Relaxed structures from a DFT study of the CsCl-type NiAl(110) / about 10 Å of melt-quenched TaN / CsCl-type NiAl(110) junction

They can include metastable forms and reference structures, such as a clean host or a free molecule. Learned potentials proposed many of the starting structures, and made any amorphous part.

One of the parted halves (40 Al and 40 Ni atoms), relaxed in r2SCAN with the first 32 atoms held:
80
Lattice="9.9204 0 0 3.3068 9.353 0 0 0 42" pbc="T T F"
Ni 1.826 2.097 33.046
Al 4.306 2.097 33.046
Ni 6.786 2.097 33.046
Al 9.267 2.097 33.046
Al 2.653 4.435 33.046
Ni 5.133 4.435 33.046
Al 7.613 4.435 33.046
Ni 10.093 4.435 33.046
Ni 3.48 6.774 33.046
Al 5.96 6.774 33.046
Ni 8.44 6.774 33.046
Al 10.92 6.774 33.046
Al 4.306 9.112 33.046
Ni 6.786 9.112 33.046
Al 9.267 9.112 33.046
Ni 11.747 9.112 33.046
Al 2.653 0.928 35.071
Ni 5.133 0.928 35.071
Al 7.613 0.928 35.071
Ni 10.093 0.928 35.071
Ni 3.48 3.266 35.071
Al 5.96 3.266 35.071
Ni 8.44 3.266 35.071
Al 10.92 3.266 35.071
Al 4.306 5.604 35.071
Ni 6.786 5.604 35.071
Al 9.267 5.604 35.071
Ni 11.747 5.604 35.071
Ni 5.133 7.943 35.071
Al 7.613 7.943 35.071
Ni 10.093 7.943 35.071
Al 12.573 7.943 35.071
Al 2.653 0.929 26.902
Al 7.613 0.928 26.902
Al 5.959 3.266 26.904
Al 10.92 3.266 26.903
Al 4.306 5.605 26.904
Al 9.267 5.605 26.904
Al 7.614 7.943 26.904
Al 12.574 7.942 26.902
Ni 5.133 0.928 27.083
Ni 10.093 0.927 27.081
Ni 3.479 3.267 27.083
Ni 8.44 3.267 27.081
Ni 6.787 5.604 27.081
Ni 11.747 5.604 27.082
Ni 5.133 7.943 27.081
Ni 10.094 7.942 27.083
Ni 1.827 2.097 29.025
Al 4.307 2.098 28.994
Ni 6.787 2.096 29.025
Al 9.267 2.097 28.992
Al 2.653 4.436 28.995
Ni 5.132 4.436 29.025
Al 7.613 4.435 28.994
Ni 10.094 4.434 29.025
Ni 3.479 6.774 29.025
Al 5.96 6.774 28.993
Ni 8.44 6.774 29.025
Al 10.92 6.773 28.994
Al 4.306 9.112 28.992
Ni 6.786 9.113 29.025
Al 9.266 9.112 28.994
Ni 11.746 9.111 29.025
Al 2.653 0.928 31.03
Ni 5.133 0.928 31.02
Al 7.613 0.927 31.03
Ni 10.093 0.928 31.018
Ni 3.48 3.267 31.02
Al 5.96 3.266 31.03
Ni 8.44 3.265 31.019
Al 10.92 3.266 31.03
Al 4.306 5.605 31.03
Ni 6.786 5.604 31.019
Al 9.266 5.604 31.03
Ni 11.747 5.604 31.02
Ni 5.133 7.943 31.018
Al 7.613 7.943 31.03
Ni 10.093 7.942 31.02
Al 12.573 7.943 31.03

One of the parted halves (40 Al, 39 N, 40 Ni and 39 Ta atoms), relaxed in r2SCAN with the first 32 atoms held:
158
Lattice="9.9204 0 0 3.3068 9.353 0 0 0 42" pbc="T T F"
Al 2.398 0.297 33.2
Ni 4.878 0.297 33.2
Al 7.358 0.297 33.2
Ni 9.838 0.297 33.2
Ni 3.225 2.635 33.2
Al 5.705 2.635 33.2
Ni 8.185 2.635 33.2
Al 10.665 2.635 33.2
Al 4.051 4.973 33.2
Ni 6.531 4.973 33.2
Al 9.011 4.973 33.2
Ni 11.492 4.973 33.2
Ni 4.878 7.311 33.2
Al 7.358 7.311 33.2
Ni 9.838 7.311 33.2
Al 12.318 7.311 33.2
Ni 1.571 1.466 35.225
Al 4.051 1.466 35.225
Ni 6.531 1.466 35.225
Al 9.011 1.466 35.225
Al 2.398 3.804 35.225
Ni 4.878 3.804 35.225
Al 7.358 3.804 35.225
Ni 9.838 3.804 35.225
Ni 3.225 6.142 35.225
Al 5.705 6.142 35.225
Ni 8.185 6.142 35.225
Al 10.665 6.142 35.225
Al 4.051 8.48 35.225
Ni 6.531 8.48 35.225
Al 9.011 8.48 35.225
Ni 11.492 8.48 35.225
N 1.293 2.81 16.063
N 9.941 6.141 16.146
N 8.686 0.092 16.534
N 7.826 4.242 16.607
Ta 9.9 4.198 16.708
N 5.259 2.064 16.82
Ta 5.866 4.079 16.764
Ta 0.58 1.133 16.944
Ta 8.113 6.476 16.938
Ta 3.198 2.708 17.019
N 3.755 4.722 17.004
Ta 10.838 7.877 17.076
N 2.646 0.623 17.158
Ta 4.337 6.601 17.211
Ta 4.633 0.138 17.41
Ta 7.321 1.481 17.397
N 6.176 5.948 17.86
N 9.328 2.314 18.01
N 12.193 6.932 18.16
N 10.885 4.626 18.298
N 8.973 7.622 18.257
N 4.479 8.157 18.615
N 2.992 2.86 18.969
Ta 2.917 5.126 19.093
Ta 2.23 0.415 19.219
Ta 7.152 4.427 19.184
N 4.353 0.41 19.48
Ta 10.828 2.878 19.533
Ta 9.667 5.879 19.586
Ta 9.67 9.052 19.555
Ta 5.507 6.667 19.772
Ta 12.619 8.346 19.84
Ta 5.001 2.427 19.854
N 4.936 4.601 19.901
Ta 8.209 1.861 19.967
N 9.052 3.93 20.07
N 10.108 0.859 20.174
N 7.533 6.129 20.298
N 10.589 7.541 20.628
N 6.754 3.084 20.712
N 11.374 4.973 20.669
N 3.583 6.511 20.713
N 6.078 8.343 21.031
N 4.092 2.448 21.572
N 1.247 2.545 21.623
Ta 4.144 0.235 21.836
Ta 4.215 4.693 21.873
Ta 9.915 4.095 22.001
N 12.55 8.511 22.011
Ta 11.777 6.514 22.069
Ta 10.499 9.161 22.207
Ta 7.199 6.491 22.279
Ta 4.61 7.823 22.418
Ta 9.848 1.141 22.452
N 6.054 4.842 22.635
Ta 7.21 3.058 22.683
N 8.635 8.222 22.766
Ta 2.624 2.424 23.068
N 10.396 5.495 23.376
N 3.604 6.223 23.413
N 6.438 1.373 23.477
N 9.089 2.809 23.619
N 3.773 0.868 23.982
N 3.977 3.738 24.044
N 7.786 6.393 24.287
Ta 9.862 7.263 24.25
N 9.717 0.416 24.524
Ta 2.124 4.799 24.538
Ta 8.719 4.67 24.638
Ta 5.231 5.188 24.594
Ta 1.809 0.152 24.715
Ta 5.18 2.234 24.837
N 6.837 3.809 24.808
Ta 7.475 8.338 24.761
Ta 7.787 0.663 24.907
Ta 2.948 7.59 24.924
Ta 10.417 2.434 25.122
N 10.995 8.168 25.627
Al 7.226 3.778 26.827
Ni 3.352 5.914 26.805
Al 10.79 6.18 26.917
Ni 9.704 4.01 27.034
Al 9.082 8.553 27.037
Al 2.33 3.67 27.062
Ni 8.25 6.222 27.052
Ni 6.563 8.457 27.142
Al 4 1.398 27.204
Ni 6.445 1.528 27.154
Ni 4.823 3.751 27.157
Al 5.748 6.161 27.172
Al 4.134 8.398 27.224
Ni 1.587 1.332 27.258
Al 8.971 1.574 27.292
Ni 11.605 8.585 27.329
Ni 9.915 7.315 29.044
Al 10.619 2.676 29.126
Ni 6.543 4.947 29.128
Al 4.033 4.973 29.109
Al 9.004 5.02 29.11
Ni 11.466 4.983 29.062
Al 7.418 7.296 29.133
Al 12.381 7.259 29.141
Al 2.423 0.26 29.226
Ni 4.907 0.282 29.18
Al 7.348 0.345 29.2
Ni 9.836 0.277 29.189
Ni 3.169 2.639 29.163
Al 5.664 2.643 29.17
Ni 8.112 2.731 29.189
Ni 4.958 7.273 29.21
Al 10.683 6.147 31.145
Ni 1.536 1.483 31.167
Al 4.031 1.464 31.188
Ni 6.504 1.469 31.206
Al 8.993 1.484 31.175
Al 2.368 3.821 31.163
Ni 4.836 3.804 31.183
Al 7.332 3.819 31.196
Ni 9.808 3.822 31.179
Ni 3.252 6.134 31.171
Al 5.729 6.12 31.186
Ni 8.213 6.138 31.17
Al 4.073 8.474 31.196
Ni 6.582 8.456 31.196
Al 9.048 8.461 31.167
Ni 11.52 8.48 31.184

One of the parted halves (40 Al and 40 Ni atoms), relaxed in r2SCAN with the first 32 atoms held:
80
Lattice="9.9204 0 0 3.3068 9.353 0 0 0 42" pbc="T T F"
Ni 1.653 1.169 6.5
Al 4.133 1.169 6.5
Ni 6.614 1.169 6.5
Al 9.094 1.169 6.5
Al 2.48 3.507 6.5
Ni 4.96 3.507 6.5
Al 7.44 3.507 6.5
Ni 9.92 3.507 6.5
Ni 3.307 5.846 6.5
Al 5.787 5.846 6.5
Ni 8.267 5.846 6.5
Al 10.747 5.846 6.5
Al 4.133 8.184 6.5
Ni 6.614 8.184 6.5
Al 9.094 8.184 6.5
Ni 11.574 8.184 6.5
Ni 0 0 8.525
Al 2.48 0 8.525
Ni 4.96 0 8.525
Al 7.44 0 8.525
Al 0.827 2.338 8.525
Ni 3.307 2.338 8.525
Al 5.787 2.338 8.525
Ni 8.267 2.338 8.525
Ni 1.653 4.676 8.525
Al 4.133 4.676 8.525
Ni 6.614 4.676 8.525
Al 9.094 4.676 8.525
Al 2.48 7.015 8.525
Ni 4.96 7.015 8.525
Al 7.44 7.015 8.525
Ni 9.92 7.015 8.525
Al 4.134 1.169 10.541
Al 9.094 1.169 10.541
Al 2.48 3.508 10.541
Al 7.441 3.508 10.541
Al 5.787 5.846 10.541
Al 10.747 5.846 10.541
Al 4.134 8.184 10.541
Al 9.094 8.184 10.541
Ni 1.654 1.169 10.552
Ni 6.614 1.169 10.552
Ni 4.961 3.508 10.552
Ni 9.921 3.508 10.552
Ni 3.307 5.846 10.552
Ni 8.267 5.846 10.552
Ni 6.614 8.184 10.552
Ni 11.574 8.184 10.552
Ni 0.001 0 12.547
Ni 4.961 0 12.547
Ni 3.307 2.339 12.547
Ni 8.268 2.339 12.547
Ni 1.654 4.677 12.547
Ni 6.614 4.677 12.547
Ni 4.961 7.015 12.547
Ni 9.921 7.015 12.547
Al 2.481 0 12.578
Al 7.441 0 12.578
Al 0.827 2.339 12.578
Al 5.787 2.339 12.578
Al 4.134 4.677 12.578
Al 9.094 4.677 12.578
Al 2.481 7.015 12.578
Al 7.441 7.015 12.578
Ni 1.654 1.17 14.49
Ni 6.614 1.17 14.49
Ni 4.961 3.508 14.49
Ni 9.921 3.508 14.49
Ni 3.308 5.846 14.49
Ni 8.268 5.846 14.49
Ni 6.614 8.184 14.49
Ni 11.574 8.184 14.49
Al 4.134 1.17 14.668
Al 9.094 1.17 14.668
Al 2.481 3.508 14.668
Al 7.441 3.508 14.668
Al 5.788 5.846 14.668
Al 10.748 5.846 14.668
Al 4.134 8.184 14.668
Al 9.094 8.184 14.668

One of the parted halves (40 Al, 39 N, 40 Ni and 39 Ta atoms), relaxed in r2SCAN with the first 32 atoms held:
158
Lattice="9.9204 0 0 3.3068 9.353 0 0 0 42" pbc="T T F"
Ni 0.827 1.288 33.32
Al 3.307 1.288 33.32
Ni 5.788 1.288 33.32
Al 8.268 1.288 33.32
Al 1.654 3.626 33.32
Ni 4.134 3.626 33.32
Al 6.614 3.626 33.32
Ni 9.094 3.626 33.32
Ni 2.481 5.964 33.32
Al 4.961 5.964 33.32
Ni 7.441 5.964 33.32
Al 9.921 5.964 33.32
Al 3.307 8.303 33.32
Ni 5.788 8.303 33.32
Al 8.268 8.303 33.32
Ni 10.748 8.303 33.32
Al 1.654 0.119 35.345
Ni 4.134 0.119 35.345
Al 6.614 0.119 35.345
Ni 9.094 0.119 35.345
Ni 2.481 2.457 35.345
Al 4.961 2.457 35.345
Ni 7.441 2.457 35.345
Al 9.921 2.457 35.345
Al 3.307 4.795 35.345
Ni 5.788 4.795 35.345
Al 8.268 4.795 35.345
Ni 10.748 4.795 35.345
Ni 4.134 7.134 35.345
Al 6.614 7.134 35.345
Ni 9.094 7.134 35.345
Al 11.574 7.134 35.345
N 5.308 6.952 16.128
N 8.764 7.493 16.084
N 2.265 1.161 16.221
N 8.712 2.153 16.462
Ta 6.788 2.411 16.749
N 6.835 4.429 16.779
Ta 3.703 5.945 16.935
Ta 10.379 6.446 16.873
Ta 7.108 6.49 16.893
Ta 4.853 8.728 16.923
Ta 8.713 0.122 17.084
Ta 8.977 9.025 17.233
Ta 3.647 1.998 17.257
Ta 10.612 2.069 17.324
N 3.997 3.967 17.365
Ta 8.829 4.17 17.384
N 10.581 8.279 18.146
N 2.183 6.038 18.27
N 9.297 5.909 18.417
N 4.366 0.503 18.53
N 6.293 2.337 18.648
N 2.229 2.304 18.692
Ta 5.652 4.434 18.718
N 9.468 1.26 18.802
N 6.399 6.321 18.845
N 4.948 8.818 18.931
Ta 2.779 4.217 19.321
Ta 6.815 8.221 19.448
Ta 3.683 7.239 19.497
Ta 7.988 2.758 19.817
Ta 10.779 6.657 19.754
Ta 11.591 9.263 19.779
Ta 8.068 5.546 19.98
Ta 5.04 1.56 20.112
Ta 1.202 1.252 20.225
N 4.548 3.539 20.312
N 2.459 5.789 20.738
N 3.086 0.541 20.897
N 1.801 3.205 20.911
N 7.393 7.16 21.225
N 8.614 1.28 21.33
N 10.98 8.193 21.428
N 8.286 4.121 21.529
N 4.461 7.372 21.536
Ta 10.503 4.636 21.631
Ta 5.975 3.594 22.037
Ta 6.802 0.7 22.212
Ta 3.01 2.169 22.302
Ta 13.065 8.927 22.292
N 1.017 1.364 22.422
N 4.986 1.562 22.368
Ta 6.088 8.395 22.367
Ta 3.476 5.824 22.495
Ta 9.217 2.575 22.811
N 4.004 3.897 22.845
Ta 8.015 6.035 22.805
N 11.508 5.338 23.212
Ta 10.802 7.347 23.242
N 7.225 2.416 23.431
N 6.32 5.1 23.387
N 4.65 8.49 23.905
N 7.269 7.785 23.972
N 9.711 9.084 24.111
Ta 4.465 0.676 24.461
Ta 1.427 1.165 24.511
N 3.871 5.962 24.535
Ta 10.206 4.811 24.735
N 9.788 2.633 24.765
Ta 8.06 0.897 24.879
Ta 3.764 3.925 24.858
Ta 5.829 6.438 24.872
Ta 6.765 3.671 24.982
Ta 3.074 7.818 25.042
N 8.241 5.38 25.135
N 5.1 2.453 25.159
N 11.006 6.78 25.318
Ta 8.865 7.457 25.324
N 2.905 0.786 25.861
Al 9.851 2.502 26.778
Ni 2.423 2.517 26.943
Ni 4.247 0.024 27.133
Ni 9.197 0.078 27.08
Al 5.056 2.472 27.125
Al 1.691 0.023 27.171
Ni 7.52 2.468 27.239
Ni 5.681 4.872 27.192
Al 8.291 4.892 27.152
Al 11.429 7.085 27.205
Al 6.679 0.122 27.297
Ni 10.777 4.648 27.342
Al 3.27 4.824 27.398
Al 6.643 7.12 27.388
Ni 4.115 7.159 27.353
Ni 9.071 7.209 27.73
Ni 0.821 1.319 29.038
Al 3.3 1.324 29.186
Al 8.286 1.255 29.24
Ni 5.797 1.357 29.2
Ni 9.133 3.543 29.184
Ni 4.21 3.597 29.243
Al 6.66 3.659 29.219
Al 1.708 3.564 29.272
Ni 2.471 5.977 29.287
Al 4.986 5.966 29.311
Ni 7.488 5.956 29.342
Al 3.261 8.337 29.28
Ni 5.734 8.37 29.273
Al 9.976 5.847 29.352
Ni 10.713 8.281 29.367
Al 8.182 8.441 29.402
Al 9.936 2.425 31.248
Al 6.582 0.146 31.306
Ni 9.039 0.104 31.312
Al 1.61 0.156 31.266
Ni 4.065 0.168 31.338
Ni 2.504 2.461 31.303
Al 4.98 2.468 31.283
Ni 7.462 2.453 31.287
Ni 10.788 4.739 31.328
Al 3.343 4.788 31.288
Ni 5.851 4.808 31.299
Al 8.306 4.758 31.296
Ni 4.121 7.15 31.291
Ni 9.08 7.126 31.296
Al 11.57 7.112 31.327
Al 6.596 7.155 31.313
